Relaxed point defects in Mg4ZnSe5 (R3m)

Each is one defect in a periodic cell, named by the atoms that it adds and removes. Nearby atoms may have rearranged, and its site needn't be the most stable one. Unless it was free, the lattice is the bulk crystal's, which may come from another functional.

Sb in place of one Se atom (Mg64SbSe79Zn16, charge -1), relaxed in r2SCAN+rVV10:
160
Lattice="-16.5852 0 0 -8.2926 -14.3632 0 -8.2926 4.7877 16.9885" pbc="T T T"
Mg -20.729 -14.35 0.016
Mg -22.804 -10.77 0.015
Mg -18.65 -10.765 0.015
Mg -14.523 -10.768 0.017
Mg -10.38 -10.776 0.016
Mg -16.582 -7.191 0.015
Mg -18.648 -3.6 0.016
Mg -14.51 -3.591 0.015
Mg -16.586 0 0.013
Mg -4.149 0 0.015
Se -16.587 -12.032 0.8
Se -18.71 -8.345 0.8
Se -14.456 -8.348 0.802
Se -20.732 -11.96 0.899
Se -12.447 -11.973 0.899
Se -8.298 -11.968 0.893
Se -10.361 -8.374 0.876
Se -6.233 -8.367 0.875
Se -16.576 -4.791 0.899
Se -12.422 -4.78 0.875
Se -8.292 -4.788 0.878
Se -4.152 -4.786 0.877
Se -14.509 -1.193 0.894
Se -10.364 -1.203 0.876
Se -6.221 -1.214 0.874
Se -2.072 -1.201 0.894
Mg -16.591 -12.1 3.393
Mg -22.845 -8.363 3.445
Mg -10.342 -8.377 3.447
Mg -18.768 -8.311 3.393
Mg -14.397 -8.316 3.395
Mg -20.743 -4.769 3.447
Mg -12.405 -4.759 3.445
Mg -8.292 -4.789 3.446
Mg -10.376 -1.219 3.446
Mg -6.211 -1.241 3.444
Mg -24.887 -11.975 3.463
Mg -12.477 -11.966 3.473
Mg -20.711 -11.938 3.473
Mg -16.568 -4.819 3.472
Mg -18.65 -1.202 3.463
Mg -14.512 -1.186 3.464
Sb -16.585 -9.576 4.197
Se -24.882 -9.583 4.322
Se -20.811 -9.552 4.322
Se -12.366 -9.578 4.324
Se -22.81 -5.973 4.316
Se -10.352 -5.985 4.315
Se -18.689 -5.92 4.322
Se -14.453 -5.925 4.322
Se -20.722 -2.394 4.324
Se -16.576 -2.4 4.314
Se -12.444 -2.385 4.322
Se -8.299 -2.405 4.314
Se -10.406 1.135 4.322
Se -6.2 1.117 4.32
Se -18.671 1.194 4.311
Se -14.51 1.209 4.313
Zn -16.583 -9.573 6.698
Zn -24.883 -9.577 6.77
Zn -20.715 -9.57 6.766
Zn -12.453 -9.599 6.769
Zn -22.788 -5.973 6.769
Zn -18.622 -5.978 6.765
Zn -14.52 -5.987 6.765
Zn -10.371 -5.991 6.768
Zn -20.72 -2.383 6.772
Zn -16.575 -2.387 6.762
Zn -12.448 -2.376 6.771
Zn -8.306 -2.379 6.766
Zn -18.674 1.199 6.759
Zn -14.52 1.216 6.761
Zn -10.383 1.223 6.766
Zn -6.231 1.215 6.762
Se -26.946 -10.778 7.529
Se -22.809 -10.761 7.527
Se -24.87 -7.176 7.52
Se -20.719 -7.168 7.521
Se -12.437 -7.191 7.521
Se -22.808 -3.577 7.52
Se -18.65 -3.577 7.527
Se -14.508 -3.585 7.528
Se -10.374 -3.592 7.52
Se -20.738 0.001 7.527
Se -16.591 0.008 7.505
Se -12.456 0.007 7.528
Se -8.306 0.006 7.522
Se -18.693 -10.783 7.568
Se -14.485 -10.794 7.571
Se -16.574 -7.145 7.571
Mg -26.956 -10.773 10.089
Mg -22.797 -10.77 10.087
Mg -18.672 -10.776 10.104
Mg -14.501 -10.78 10.107
Mg -24.876 -7.181 10.087
Mg -20.722 -7.182 10.083
Mg -16.582 -7.167 10.106
Mg -12.444 -7.188 10.083
Mg -22.805 -3.588 10.087
Mg -18.654 -3.593 10.088
Mg -14.515 -3.596 10.088
Mg -10.367 -3.591 10.088
Mg -20.735 0.007 10.088
Mg -16.585 0.001 10.064
Mg -12.439 0.006 10.089
Mg -8.296 0.009 10.084
Se -26.951 -8.377 10.971
Se -22.799 -8.374 10.97
Se -18.657 -8.375 10.99
Se -14.51 -8.379 10.991
Se -24.878 -4.787 10.974
Se -20.732 -4.787 10.971
Se -16.585 -4.774 11.002
Se -12.439 -4.792 10.97
Se -22.809 -1.193 10.969
Se -18.654 -1.192 10.952
Se -14.518 -1.195 10.953
Se -10.366 -1.196 10.971
Se -20.72 2.389 11.002
Se -16.582 2.39 10.952
Se -12.449 2.388 11.002
Se -8.295 2.395 10.99
Mg -26.954 -8.375 13.535
Mg -22.799 -8.375 13.534
Mg -18.659 -8.378 13.547
Mg -14.511 -8.378 13.548
Mg -24.878 -4.787 13.543
Mg -20.734 -4.791 13.535
Mg -12.439 -4.794 13.533
Mg -22.81 -1.193 13.533
Mg -18.648 -1.188 13.507
Mg -14.524 -1.193 13.508
Mg -10.361 -1.196 13.535
Mg -16.582 2.382 13.506
Mg -8.292 2.394 13.548
Mg -16.588 -4.789 13.556
Mg -20.731 2.397 13.556
Mg -12.436 2.393 13.556
Se -29.022 -9.571 14.438
Se -24.876 -9.594 14.375
Se -20.731 -9.575 14.437
Se -16.585 -9.575 14.437
Se -26.953 -5.985 14.422
Se -22.803 -5.986 14.424
Se -18.663 -5.985 14.438
Se -14.512 -5.984 14.437
Se -24.876 -2.39 14.422
Se -20.716 -2.382 14.376
Se -16.588 -2.386 14.416
Se -12.455 -2.386 14.376
Se -22.804 1.197 14.437
Se -18.65 1.197 14.416
Se -14.516 1.192 14.416
Se -10.362 1.194 14.438
Mg -20.7 -2.372 16.934
Mg -12.472 -2.377 16.934
Mg -16.583 4.75 16.934
Mg -16.592 -2.39 16.977
Mg -18.651 1.201 16.976
Mg -14.512 1.189 16.977

Sb in place of one Se atom (Mg64SbSe79Zn16, atomic moments summing to 0.5 μB), relaxed in r2SCAN+rVV10:
160
Lattice="-16.5852 0 0 -8.2926 -14.3632 0 -8.2926 4.7877 16.9885" pbc="T T T"
Mg -10.366 -10.77 0.008
Mg -6.228 -10.767 0.005
Mg -18.659 -3.598 0.008
Mg -14.516 -3.597 0.007
Mg -10.374 -3.583 0.019
Mg -6.227 -3.588 -0.001
Mg -16.586 -0.003 0.009
Mg -12.443 0.002 0.005
Mg -4.146 -0.004 0.008
Se -16.586 -11.985 0.76
Se -18.719 -8.354 0.796
Se -14.488 -8.375 0.792
Se -20.738 -11.966 0.887
Se -12.442 -11.97 0.891
Se -8.296 -11.97 0.895
Se -10.368 -8.37 0.884
Se -6.236 -8.367 0.88
Se -16.586 -4.798 0.893
Se -12.443 -4.789 0.902
Se -8.299 -4.779 0.895
Se -4.158 -4.784 0.885
Se -14.513 -1.202 0.892
Se -10.368 -1.187 0.901
Se -6.228 -1.194 0.888
Se -2.073 -1.203 0.895
Mg -16.481 -12.107 3.284
Mg -14.31 -8.444 3.327
Mg -18.904 -8.297 3.349
Mg -20.732 -11.964 3.449
Mg -22.868 -8.363 3.445
Mg -10.329 -8.368 3.448
Mg -24.865 -11.984 3.459
Mg -12.399 -12.003 3.455
Mg -20.757 -4.764 3.453
Mg -16.587 -4.843 3.456
Mg -12.457 -4.801 3.469
Mg -8.308 -4.766 3.459
Mg -18.638 -1.228 3.46
Mg -14.517 -1.214 3.457
Mg -10.372 -1.166 3.468
Mg -6.21 -1.219 3.454
Se -18.614 -13.108 4.309
Se -24.888 -9.596 4.33
Se -20.846 -9.588 4.333
Se -12.34 -9.626 4.343
Sb -16.689 -9.505 4.331
Se -14.518 -6.072 4.313
Se -22.825 -5.972 4.316
Se -18.701 -5.95 4.326
Se -10.371 -5.98 4.322
Se -20.727 -2.388 4.327
Se -16.57 -2.442 4.316
Se -12.434 -2.397 4.317
Se -8.303 -2.373 4.322
Se -18.628 1.162 4.325
Se -14.499 1.177 4.317
Se -6.169 1.166 4.332
Zn -24.87 -9.594 6.779
Zn -20.741 -9.591 6.785
Zn -12.423 -9.595 6.798
Zn -22.806 -5.981 6.768
Zn -18.659 -5.998 6.777
Zn -14.504 -6.009 6.774
Zn -10.352 -5.984 6.774
Zn -20.727 -2.398 6.777
Zn -16.576 -2.422 6.768
Zn -12.43 -2.387 6.768
Zn -8.292 -2.373 6.773
Zn -18.645 1.173 6.774
Zn -14.507 1.178 6.768
Zn -10.352 1.227 6.776
Zn -6.208 1.224 6.791
Zn -16.582 -9.539 6.865
Se -26.935 -10.798 7.537
Se -22.809 -10.797 7.535
Se -24.872 -7.193 7.521
Se -20.739 -7.189 7.525
Se -12.425 -7.192 7.521
Se -22.809 -3.586 7.52
Se -18.658 -3.599 7.527
Se -14.494 -3.604 7.514
Se -10.359 -3.588 7.52
Se -20.728 -0.005 7.529
Se -16.574 -0.027 7.517
Se -12.423 0.003 7.515
Se -8.286 0.018 7.522
Se -18.687 -10.778 7.583
Se -14.482 -10.774 7.589
Se -16.58 -7.131 7.6
Mg -26.949 -10.781 10.102
Mg -22.805 -10.783 10.101
Mg -18.671 -10.776 10.138
Mg -14.495 -10.78 10.138
Mg -24.877 -7.185 10.089
Mg -20.729 -7.184 10.091
Mg -12.441 -7.186 10.091
Mg -22.805 -3.589 10.088
Mg -18.654 -3.589 10.092
Mg -14.513 -3.596 10.083
Mg -10.367 -3.588 10.088
Mg -20.733 0.002 10.095
Mg -16.586 -0.005 10.08
Mg -12.433 0.006 10.085
Mg -8.293 0.008 10.092
Mg -16.584 -7.162 10.151
Se -14.51 -1.196 10.944
Se -26.951 -8.382 10.965
Se -22.803 -8.384 10.962
Se -18.662 -8.374 11
Se -14.507 -8.376 10.997
Se -24.879 -4.787 10.959
Se -20.729 -4.786 10.96
Se -16.584 -4.763 11.004
Se -12.44 -4.79 10.959
Se -22.809 -1.195 10.968
Se -18.656 -1.193 10.965
Se -10.363 -1.194 10.965
Se -20.716 2.383 11.005
Se -16.585 2.381 10.973
Se -12.45 2.384 11.003
Se -8.292 2.394 10.995
Mg -26.957 -8.381 13.526
Mg -22.801 -8.387 13.522
Mg -24.882 -4.785 13.52
Mg -20.722 -4.785 13.519
Mg -12.45 -4.787 13.519
Mg -22.81 -1.195 13.53
Mg -18.654 -1.184 13.523
Mg -14.526 -1.187 13.503
Mg -10.366 -1.193 13.527
Mg -16.591 2.377 13.529
Mg -18.662 -8.376 13.559
Mg -14.512 -8.377 13.556
Mg -16.587 -4.777 13.559
Mg -20.73 2.39 13.56
Mg -12.442 2.388 13.559
Mg -8.293 2.393 13.555
Se -29.022 -9.575 14.435
Se -24.88 -9.588 14.386
Se -20.736 -9.577 14.436
Se -16.587 -9.575 14.437
Se -26.96 -5.983 14.395
Se -22.799 -5.986 14.379
Se -18.661 -5.979 14.436
Se -14.514 -5.981 14.433
Se -24.881 -2.394 14.413
Se -20.724 -2.386 14.39
Se -16.587 -2.378 14.422
Se -12.458 -2.383 14.373
Se -22.805 1.192 14.436
Se -18.658 1.196 14.445
Se -14.52 1.192 14.428
Se -10.365 1.193 14.435
Mg -22.784 -5.991 16.932
Mg -20.707 -2.371 16.943
Mg -12.488 -2.367 16.924
Mg -16.592 4.751 16.936
Mg -26.981 -5.974 16.956
Mg -24.896 -2.394 16.979
Mg -16.595 -2.379 16.98

Li in place of one Zn atom (LiMg28Se35Zn6, charge +1), relaxed in r2SCAN+rVV10:
70
Lattice="-8.2926 -7.1816 0 2.0732 -10.7724 0 0 -2.3939 16.9885" pbc="T T T"
Mg -8.262 -7.191 0.019
Mg -2.12 -3.606 0.025
Se -6.225 -15.573 0.849
Se -4.104 -11.964 0.809
Se -0.019 -4.769 0.847
Se 0.006 -11.967 0.854
Se -6.202 -8.407 0.916
Se -2.058 -8.361 0.875
Se -4.181 -4.811 0.891
Mg -4.137 -12.015 3.344
Mg -6.175 -15.533 3.383
Mg 0.007 -11.973 3.384
Mg -2.074 -8.355 3.41
Mg -4.141 -4.788 3.434
Mg 0.004 -4.796 3.391
Mg -6.236 -8.391 3.468
Se -6.21 -13.155 4.121
Se -2.065 -13.153 4.29
Se -4.129 -9.606 4.302
Se 0.027 -9.565 4.315
Se -6.207 -6.001 4.302
Se -2.066 -5.975 4.344
Se -0.023 -2.412 4.335
Li -5.943 -13.423 6.463
Zn -3.494 -9.228 6.539
Zn 0.17 -10.266 6.57
Zn -4.044 -16.756 6.711
Zn -2.23 -13.211 6.703
Zn -2.13 -5.707 6.76
Zn -0.178 -2.511 6.756
Se -1.983 -10.795 7.549
Se -6.051 -18.105 7.552
Se -4.086 -14.487 7.582
Se -4.029 -7.138 7.551
Se -2.26 -3.438 7.6
Se -6.899 -11.402 7.701
Se 0.137 -6.305 7.707
Mg -6.229 -17.956 10.139
Mg -4.127 -14.381 10.116
Mg -4.128 -7.19 10.145
Mg -6.353 -10.863 10.242
Mg -2.064 -10.755 10.16
Mg 0.02 -7.03 10.25
Mg -2.131 -3.577 10.184
Se -4.165 -11.961 10.933
Se -6.214 -8.417 10.925
Se -2.095 -15.591 11.028
Se -6.233 -15.547 10.95
Se -0.003 -11.949 11.005
Se -2.031 -8.356 10.954
Se -0.116 -4.725 11.226
Mg -6.224 -15.558 13.532
Mg -4.149 -11.969 13.521
Mg -6.211 -8.391 13.518
Mg -2.07 -8.375 13.544
Mg -2.084 -15.56 13.585
Mg 0.02 -11.961 13.574
Mg -0.032 -4.785 13.75
Se -4.162 -16.775 14.394
Se -6.2 -13.175 14.429
Se -2.067 -13.151 14.394
Se -4.142 -9.583 14.403
Se 0.001 -9.563 14.412
Se -2.12 -6.012 14.476
Se 0.02 -2.363 14.465
Mg -2.049 -13.138 16.946
Mg -4.16 -16.766 16.954
Mg -6.209 -13.183 16.986
Mg -4.154 -9.586 16.971
Mg 0.011 -9.554 16.969

Li in place of one Zn atom (LiMg64Se80Zn15, charge -1), relaxed in r2SCAN+rVV10:
160
Lattice="-16.5852 0 0 -8.2926 -14.3632 0 -8.2926 4.7877 16.9885" pbc="T T T"
Mg -20.728 -14.359 0.008
Mg -22.8 -10.773 0.007
Mg -18.651 -10.769 0.014
Mg -14.517 -10.771 0.014
Mg -10.37 -10.774 0.007
Mg -16.582 -7.189 0.014
Mg -12.434 -7.181 0.002
Mg -8.291 -7.18 0.018
Mg -4.147 -7.18 0.002
Mg -18.653 -3.595 0.008
Mg -14.512 -3.594 0.007
Mg -10.362 -3.592 0.019
Mg -6.219 -3.593 0.018
Mg -16.583 -0.001 0.001
Mg -8.291 -0.005 0.002
Mg -4.146 0.002 0.007
Se -20.729 -11.968 0.896
Se -16.585 -11.986 0.882
Se -12.439 -11.971 0.896
Se -8.292 -11.97 0.89
Se -18.669 -8.371 0.881
Se -14.497 -8.373 0.881
Se -10.362 -8.379 0.891
Se -6.219 -8.377 0.892
Se -16.582 -4.79 0.896
Se -12.435 -4.787 0.892
Se -8.29 -4.788 0.904
Se -4.145 -4.787 0.892
Se -14.509 -1.197 0.89
Se -10.365 -1.199 0.892
Se -6.217 -1.2 0.892
Se -2.071 -1.198 0.89
Mg -24.878 -11.969 3.46
Mg -20.719 -11.959 3.471
Mg -12.453 -11.966 3.471
Mg -16.588 -11.933 3.468
Mg -22.795 -8.378 3.462
Mg -18.621 -8.397 3.467
Mg -14.542 -8.403 3.467
Mg -10.37 -8.383 3.462
Mg -20.723 -4.793 3.463
Mg -16.58 -4.805 3.471
Mg -12.441 -4.796 3.462
Mg -8.291 -4.788 3.47
Mg -18.656 -1.2 3.46
Mg -14.508 -1.197 3.46
Mg -10.364 -1.191 3.463
Mg -6.221 -1.192 3.463
Se -24.874 -9.572 4.314
Se -20.733 -9.565 4.322
Se -16.583 -9.577 4.298
Se -12.431 -9.573 4.322
Se -22.804 -5.982 4.322
Se -18.662 -5.984 4.323
Se -14.5 -5.99 4.322
Se -10.36 -5.986 4.32
Se -20.734 -2.396 4.315
Se -16.581 -2.398 4.317
Se -12.435 -2.399 4.315
Se -8.293 -2.397 4.322
Se -18.659 1.195 4.317
Se -14.51 1.199 4.317
Se -10.365 1.189 4.323
Se -6.226 1.188 4.323
Zn -24.873 -9.577 6.767
Zn -20.722 -9.609 6.788
Li -16.587 -9.574 6.793
Zn -12.441 -9.62 6.788
Zn -22.784 -5.989 6.777
Zn -18.614 -5.964 6.789
Zn -14.547 -5.976 6.788
Zn -10.377 -5.995 6.775
Zn -20.728 -2.387 6.768
Zn -16.581 -2.39 6.772
Zn -12.444 -2.394 6.768
Zn -8.295 -2.373 6.776
Zn -18.655 1.195 6.772
Zn -14.516 1.197 6.771
Zn -10.403 1.226 6.789
Zn -6.192 1.226 6.789
Se -26.922 -10.78 7.528
Se -22.827 -10.778 7.529
Se -18.728 -10.811 7.546
Se -14.443 -10.809 7.545
Se -24.873 -7.18 7.519
Se -20.723 -7.182 7.518
Se -12.44 -7.187 7.516
Se -16.582 -7.105 7.545
Se -22.806 -3.588 7.519
Se -18.663 -3.564 7.529
Se -14.504 -3.57 7.529
Se -10.365 -3.593 7.519
Se -20.714 -0.016 7.529
Se -16.585 -0.001 7.532
Se -12.458 -0.02 7.529
Se -8.295 0.007 7.518
Mg -26.947 -10.778 10.093
Mg -22.8 -10.777 10.093
Mg -18.679 -10.786 10.072
Mg -14.488 -10.785 10.071
Mg -24.874 -7.185 10.087
Mg -20.719 -7.185 10.078
Mg -16.583 -7.157 10.071
Mg -12.443 -7.189 10.078
Mg -22.802 -3.589 10.087
Mg -18.653 -3.587 10.093
Mg -14.515 -3.592 10.093
Mg -10.368 -3.592 10.087
Mg -20.728 0.004 10.093
Mg -16.584 0 10.098
Mg -12.444 0.001 10.094
Mg -8.294 0.009 10.078
Se -26.948 -8.379 10.974
Se -22.799 -8.378 10.974
Se -18.653 -8.381 10.974
Se -14.513 -8.38 10.975
Se -24.876 -4.788 10.975
Se -20.73 -4.787 10.974
Se -16.585 -4.77 11.006
Se -12.438 -4.792 10.974
Se -22.806 -1.195 10.974
Se -18.656 -1.194 10.986
Se -14.514 -1.199 10.986
Se -10.365 -1.198 10.974
Se -20.713 2.386 11.007
Se -16.58 2.392 10.987
Se -12.452 2.383 11.007
Se -8.291 2.398 10.975
Mg -26.948 -8.379 13.537
Mg -22.802 -8.378 13.536
Mg -18.657 -8.379 13.527
Mg -14.51 -8.379 13.528
Mg -24.876 -4.789 13.541
Mg -20.731 -4.789 13.537
Mg -12.437 -4.79 13.537
Mg -22.804 -1.197 13.537
Mg -18.655 -1.195 13.546
Mg -14.514 -1.197 13.546
Mg -10.364 -1.198 13.537
Mg -16.582 2.39 13.546
Mg -8.29 2.393 13.528
Mg -16.585 -4.782 13.556
Mg -20.724 2.391 13.557
Mg -12.442 2.389 13.557
Se -29.021 -9.573 14.433
Se -24.875 -9.579 14.425
Se -20.73 -9.574 14.432
Se -16.583 -9.576 14.427
Se -26.95 -5.986 14.431
Se -22.802 -5.986 14.431
Se -18.66 -5.986 14.432
Se -14.509 -5.986 14.432
Se -24.876 -2.394 14.431
Se -20.728 -2.393 14.424
Se -16.585 -2.388 14.446
Se -12.44 -2.394 14.424
Se -22.804 1.195 14.432
Se -18.65 1.194 14.447
Se -14.515 1.192 14.446
Se -10.361 1.195 14.433

Li in place of one Zn atom (LiMg64Se80Zn15, atomic moments summing to 0.7 μB), relaxed in r2SCAN+rVV10:
160
Lattice="-16.5852 0 0 -8.2926 -14.3632 0 -8.2926 4.7877 16.9885" pbc="T T T"
Mg -22.798 -10.777 0
Mg -18.65 -10.77 0
Mg -14.514 -10.774 -0.001
Mg -10.367 -10.779 0.001
Mg -16.583 -7.194 0.002
Mg -8.29 -7.181 0.01
Mg -18.65 -3.599 0
Mg -14.51 -3.599 -0.002
Mg -10.358 -3.596 0.01
Mg -6.216 -3.596 0.011
Mg -12.433 -0.001 0
Mg -4.143 -0.003 0.001
Se -20.725 -11.972 0.887
Se -16.583 -11.979 0.879
Se -12.439 -11.974 0.887
Se -8.289 -11.974 0.884
Se -18.665 -8.376 0.88
Se -14.502 -8.381 0.88
Se -10.363 -8.383 0.884
Se -6.217 -8.382 0.883
Se -16.579 -4.797 0.888
Se -12.434 -4.793 0.882
Se -8.288 -4.791 0.9
Se -4.141 -4.792 0.883
Se -14.506 -1.202 0.883
Se -10.359 -1.2 0.883
Se -6.216 -1.2 0.883
Se -2.068 -1.203 0.884
Mg -24.876 -11.978 3.446
Mg -22.797 -8.381 3.445
Mg -10.372 -8.389 3.445
Mg -20.723 -4.793 3.447
Mg -12.434 -4.804 3.443
Mg -18.654 -1.21 3.447
Mg -14.505 -1.208 3.445
Mg -10.355 -1.197 3.444
Mg -6.219 -1.193 3.447
Mg -20.719 -11.967 3.45
Mg -12.445 -11.979 3.452
Mg -16.577 -11.928 3.453
Mg -18.62 -8.391 3.454
Mg -14.55 -8.415 3.453
Mg -16.58 -4.808 3.453
Mg -8.286 -4.794 3.458
Se -24.876 -9.582 4.313
Se -20.731 -9.574 4.317
Se -16.595 -9.581 4.331
Se -12.438 -9.584 4.317
Se -22.799 -5.99 4.319
Se -18.661 -5.985 4.325
Se -14.5 -6 4.317
Se -10.36 -5.996 4.319
Se -20.735 -2.398 4.31
Se -16.578 -2.406 4.314
Se -12.429 -2.406 4.312
Se -8.289 -2.4 4.317
Se -18.656 1.185 4.314
Se -14.507 1.189 4.311
Se -10.36 1.188 4.315
Se -6.224 1.188 4.321
Zn -24.868 -9.573 6.755
Zn -20.723 -9.594 6.765
Li -16.548 -9.597 6.803
Zn -12.43 -9.619 6.766
Zn -22.78 -5.991 6.764
Zn -18.607 -5.96 6.778
Zn -14.519 -5.992 6.763
Zn -10.365 -6.002 6.764
Zn -20.723 -2.397 6.756
Zn -16.574 -2.401 6.759
Zn -12.421 -2.413 6.754
Zn -8.28 -2.39 6.762
Zn -18.649 1.182 6.759
Zn -14.506 1.185 6.754
Zn -10.371 1.195 6.76
Zn -6.177 1.209 6.774
Se -26.921 -10.793 7.528
Se -22.821 -10.792 7.529
Se -24.868 -7.19 7.521
Se -20.716 -7.187 7.518
Se -12.437 -7.201 7.518
Se -22.799 -3.598 7.519
Se -18.659 -3.566 7.529
Se -14.5 -3.583 7.526
Se -10.356 -3.605 7.52
Se -20.708 -0.029 7.527
Se -16.576 -0.01 7.529
Se -12.45 -0.03 7.527
Se -8.286 -0.004 7.517
Se -18.762 -10.845 7.566
Se -14.424 -10.835 7.559
Se -16.579 -7.092 7.561
Mg -26.942 -10.785 10.106
Mg -22.794 -10.781 10.109
Mg -18.669 -10.788 10.115
Mg -14.479 -10.791 10.096
Mg -24.867 -7.19 10.097
Mg -20.714 -7.188 10.089
Mg -16.575 -7.159 10.099
Mg -12.437 -7.196 10.088
Mg -22.795 -3.594 10.093
Mg -18.648 -3.593 10.101
Mg -14.507 -3.602 10.102
Mg -10.359 -3.598 10.095
Mg -20.723 -0.003 10.099
Mg -16.578 -0.011 10.107
Mg -12.432 -0.007 10.107
Mg -8.285 0.004 10.089
Se -26.941 -8.386 10.971
Se -22.791 -8.383 10.973
Se -18.645 -8.383 10.977
Se -14.507 -8.386 10.976
Se -24.868 -4.794 10.972
Se -20.723 -4.793 10.972
Se -16.579 -4.771 11.01
Se -12.43 -4.799 10.97
Se -22.8 -1.2 10.971
Se -18.651 -1.2 10.983
Se -14.504 -1.207 10.979
Se -10.356 -1.203 10.971
Se -20.704 2.377 11.008
Se -16.574 2.383 10.982
Se -12.447 2.375 11.009
Se -8.282 2.392 10.976
Mg -26.944 -8.383 13.537
Mg -22.797 -8.382 13.538
Mg -18.652 -8.382 13.538
Mg -14.505 -8.383 13.535
Mg -24.873 -4.792 13.539
Mg -20.726 -4.792 13.537
Mg -12.434 -4.794 13.535
Mg -22.801 -1.201 13.537
Mg -18.654 -1.2 13.546
Mg -14.508 -1.202 13.544
Mg -10.359 -1.202 13.537
Mg -16.578 2.388 13.548
Mg -8.285 2.391 13.536
Mg -16.581 -4.782 13.564
Mg -20.718 2.385 13.562
Mg -12.439 2.384 13.566
Se -29.017 -9.577 14.427
Se -24.87 -9.58 14.42
Se -20.725 -9.578 14.427
Se -16.579 -9.579 14.425
Se -26.946 -5.989 14.422
Se -22.799 -5.989 14.421
Se -18.656 -5.988 14.429
Se -14.505 -5.989 14.428
Se -24.873 -2.398 14.423
Se -20.727 -2.398 14.42
Se -16.581 -2.387 14.44
Se -12.434 -2.398 14.417
Se -22.8 1.191 14.426
Se -18.645 1.189 14.44
Se -14.512 1.187 14.44
Se -10.356 1.191 14.427
Mg -20.73 -2.4 16.983
Mg -12.437 -2.397 16.981
Mg -24.873 4.782 16.985
Mg -16.58 4.787 16.984

Sn in place of one Se atom (Mg28Se34SnZn7, charge -2), loosely relaxed in r2SCAN+rVV10:
70
Lattice="-8.2926 -7.1816 0 2.0732 -10.7724 0 0 -2.3939 16.9885" pbc="T T T"
Mg -4.201 -14.337 0.091
Mg -6.211 -10.824 0.069
Mg -4.151 -7.187 0.081
Mg 0.043 -7.148 0.072
Se -6.229 -15.693 0.769
Se -4.027 -11.9 0.768
Se -0.104 -4.719 0.766
Se -0.003 -11.975 0.863
Se -6.202 -8.431 0.921
Se -2.039 -8.331 0.92
Se -4.202 -4.788 0.919
Mg -6.213 -15.721 3.42
Mg -4.016 -11.858 3.419
Mg -0.124 -4.724 3.413
Mg -0.007 -11.982 3.453
Mg -6.147 -8.59 3.511
Mg -1.919 -8.193 3.51
Mg -4.368 -4.759 3.513
Sn -6.202 -13.169 3.956
Se -2.014 -13.17 4.343
Se -0.036 -9.648 4.34
Se -3.946 -9.479 4.34
Se -6.252 -6.198 4.348
Se -2.225 -5.843 4.345
Se -0.04 -2.341 4.345
Zn -6.219 -13.157 6.429
Zn -4.149 -16.736 6.779
Zn -2.072 -13.191 6.782
Zn -4.152 -9.567 6.771
Zn -0.039 -9.55 6.779
Zn -2.065 -5.978 6.777
Zn 0.029 -2.363 6.784
Se -6.207 -10.712 7.549
Se -0.045 -7.2 7.549
Se -6.238 -17.923 7.555
Se -4.11 -14.385 7.552
Se -2.082 -10.798 7.561
Se -4.143 -7.176 7.56
Se -2.042 -3.576 7.557
Mg -6.202 -17.935 10.093
Mg -4.139 -14.369 10.072
Mg -2.083 -10.784 10.099
Mg -6.215 -10.74 10.073
Mg -4.14 -7.177 10.101
Mg -0.028 -7.208 10.071
Mg -2.061 -3.592 10.096
Se -2.066 -15.553 11.003
Se -6.221 -15.548 11.006
Se -4.159 -11.973 11.003
Se 0.018 -11.961 10.978
Se -6.212 -8.359 11.032
Se -2.087 -8.402 11.031
Se 0.015 -4.806 10.97
Mg -2.107 -15.536 13.548
Mg 0.042 -11.945 13.525
Mg 0.002 -4.834 13.518
Mg -6.219 -15.556 13.562
Mg -4.162 -11.964 13.558
Mg -6.209 -8.362 13.587
Mg -2.08 -8.402 13.583
Se -2.04 -13.124 14.376
Se -2.112 -5.981 14.382
Se 0.014 -2.442 14.378
Se -4.151 -16.746 14.47
Se -6.219 -13.17 14.453
Se -4.153 -9.584 14.487
Se 0.01 -9.575 14.454
Mg -1.998 -13.079 16.939
Mg -8.264 -9.68 16.942
Mg -2.18 -5.969 16.945

Sn in place of one Se atom (Mg28Se34SnZn7, charge +2), loosely relaxed in r2SCAN+rVV10:
70
Lattice="-8.2926 -7.1816 0 2.0732 -10.7724 0 0 -2.3939 16.9885" pbc="T T T"
Mg -6.3 -10.699 0.009
Mg -0.093 -7.13 0.002
Se -2.156 -8.371 0.848
Se -4.183 -4.755 0.827
Se -6.271 -15.498 0.868
Se -4.234 -11.975 0.858
Se -0.083 -11.939 0.892
Se -6.281 -8.292 0.889
Se -0.024 -4.761 1.003
Mg -6.312 -15.844 3.318
Mg -4.035 -11.84 3.325
Mg -4.225 -4.763 3.333
Mg -0.167 -11.853 3.419
Mg -6.318 -8.296 3.415
Mg -2.233 -8.334 3.371
Mg -0.359 -4.552 3.507
Se -4.292 -9.566 4.313
Se -0.143 -9.468 4.325
Se -2.268 -5.988 4.327
Se -0.142 -2.171 4.33
Se -4.195 -16.617 4.445
Se -2.207 -13.194 4.413
Zn -4.638 -14.101 5.466
Sn -6.92 -12.743 5.662
Zn -4.054 -9.667 6.76
Zn 0.04 -9.572 6.773
Zn -2.122 -6.025 6.779
Zn 0.072 -2.293 6.783
Zn -1.825 -13.208 6.939
Zn -4.014 -16.897 6.985
Se -6.186 -10.813 7.406
Se 0.041 -7.148 7.403
Se -1.983 -10.814 7.526
Se -1.881 -3.649 7.535
Se -6.187 -17.908 7.562
Se -4.062 -7.337 7.572
Se -3.782 -14.537 7.673
Mg -6.207 -10.839 10.059
Mg -2.03 -10.772 10.122
Mg 0.081 -7.149 10.063
Mg -2.042 -3.614 10.13
Mg -6.206 -17.968 10.153
Mg -4.108 -14.379 10.235
Mg -4.103 -7.225 10.16
Se -6.2 -8.438 10.913
Se -1.979 -8.371 10.935
Se -6.203 -15.568 10.985
Se -2.022 -15.604 11.002
Se -4.119 -11.959 10.951
Se 0.017 -11.994 10.979
Se 0.035 -4.8 10.975
Mg -4.176 -11.942 13.525
Mg -0.031 -11.949 13.546
Mg -6.248 -8.38 13.489
Mg -2.059 -8.354 13.511
Mg -0.005 -4.767 13.542
Mg -2.066 -15.567 13.56
Mg -6.253 -15.528 13.559
Se -4.171 -16.756 14.372
Se -2.109 -13.161 14.393
Se -0.018 -9.559 14.448
Se -4.155 -9.541 14.364
Se -2.059 -5.977 14.437
Se -0.025 -2.372 14.413
Se -6.234 -13.138 14.452
Mg -4.18 -16.752 16.902
Mg -2.146 -13.153 16.924
Mg 1.988 -13.129 16.949
Mg -4.201 -9.543 16.903
Mg -2.077 -5.959 16.976
